Relaxed structures from a DFT study of the aqueous cleavage of the Ge-H bond of Ge(GeH3)F2-H (a cluster model of germanium) by F⁻; 3 further explicit waters

They can include metastable forms and fragments. Learned potentials proposed many of the starting structures.

The reactants' complex (3 F, 2 Ge, 10 H and 3 O atoms, charge -1, singlet), relaxed in B3LYP-D4 in a continuum of water:
18
pbc="F F F"
F 0.713 -2.427 1.155
Ge 1.04 -0.9 2.052
F -0.635 -0.602 2.647
Ge 1.678 0.857 0.471
H 1.786 -1.373 3.307
F -1.637 0.149 -1.503
O -0.245 1.893 -2.804
O -2.454 0.774 0.884
O -0.509 -2.195 -1.457
H 0.612 1.951 0.572
H 1.725 0.21 -0.917
H 3.058 1.357 0.916
H -0.772 1.216 -2.289
H 0.655 1.814 -2.456
H -2.131 0.531 -0.028
H -1.851 0.314 1.491
H -0.936 -1.294 -1.46
H -0.095 -2.274 -0.581

The products' complex (3 F, 2 Ge, 10 H and 3 O atoms, charge -1, singlet), relaxed in B3LYP-D4 in a continuum of water:
18
pbc="F F F"
F -0.872 0.443 -1.683
Ge 0.212 -1.052 -1.127
F -0.001 -1.684 -2.801
Ge 2.053 0.443 -0.577
H 1.517 -1.385 2.365
F 1.095 -2.666 -0.695
O -1.786 0.416 1.858
O -1.428 2.486 -0.046
O -1.187 -1.545 -0.08
H 3.254 -0.363 -0.06
H 2.426 1.21 -1.856
H 1.554 1.422 0.497
H -1.593 -0.313 1.228
H 0.932 -0.898 2.369
H -2.266 2.877 -0.335
H -1.702 1.218 1.299
H -0.974 -2.389 0.35
H -1.236 1.779 -0.706

An intermediate (3 F, 2 Ge, 10 H and 3 O atoms, charge -1, singlet), relaxed in B3LYP-D4 in a continuum of water:
18
pbc="F F F"
F 0.364 0.997 -2.313
Ge -0.6 -0.494 -1.495
F -1.723 -1.789 -0.588
Ge 1.454 -1.259 -0.434
H -1.28 -0.806 -2.833
F -1.527 0.785 -0.58
O -0.537 1.09 1.982
O 1.206 2.887 -0.585
O -1.502 -1.621 2.132
H 2.537 -1.406 -1.517
H 1.241 -2.604 0.279
H 1.899 -0.192 0.582
H -0.877 1.099 1.065
H 0.415 0.931 1.881
H 0.894 2.196 -1.214
H 0.813 2.632 0.263
H -1.169 -0.704 2.212
H -1.606 -1.74 1.163

An intermediate (3 F, 2 Ge, 10 H and 3 O atoms, charge -1, singlet), relaxed in B3LYP-D4 in a continuum of water:
18
pbc="F F F"
F 0.803 -1.809 2.291
Ge 0.146 -0.98 0.764
F -1.328 -0.299 1.786
Ge 2.148 -1.234 -0.666
H -0.828 -2.123 0.31
F 0.916 0.711 1.346
O -3.258 0.617 0.21
O 0.651 2.548 -0.545
O -0.772 0.221 -0.91
H 2.443 0.015 -1.531
H 3.428 -1.509 0.164
H 1.991 -2.427 -1.647
H -2.709 0.245 0.94
H -3.92 -0.064 0.017
H 0.897 1.986 0.228
H 1.45 2.589 -1.092
H -0.337 1.107 -0.963
H -1.72 0.404 -0.702

An intermediate (3 F, 2 Ge, 10 H and 3 O atoms, charge -1, singlet), relaxed in B3LYP-D4 in a continuum of water:
18
pbc="F F F"
F -0.601 2.647 1.586
Ge 0.402 0.989 1.528
F 1.565 -0.594 1.344
Ge -1.639 -0.31 1.257
H 1.139 1.346 2.83
F -1.302 0.338 -3.192
O 0.833 -0.022 -2.118
O 1.215 1.608 -0.006
O 1.022 -2.286 -0.604
H -2.658 0.094 2.341
H -1.384 -1.826 1.354
H -2.249 0.005 -0.124
H 0.863 -0.907 -1.673
H -0.411 0.183 -2.722
H 0.857 2.49 -0.196
H 0.972 0.624 -1.372
H 0.149 -2.662 -0.414
H 1.226 -1.717 0.181
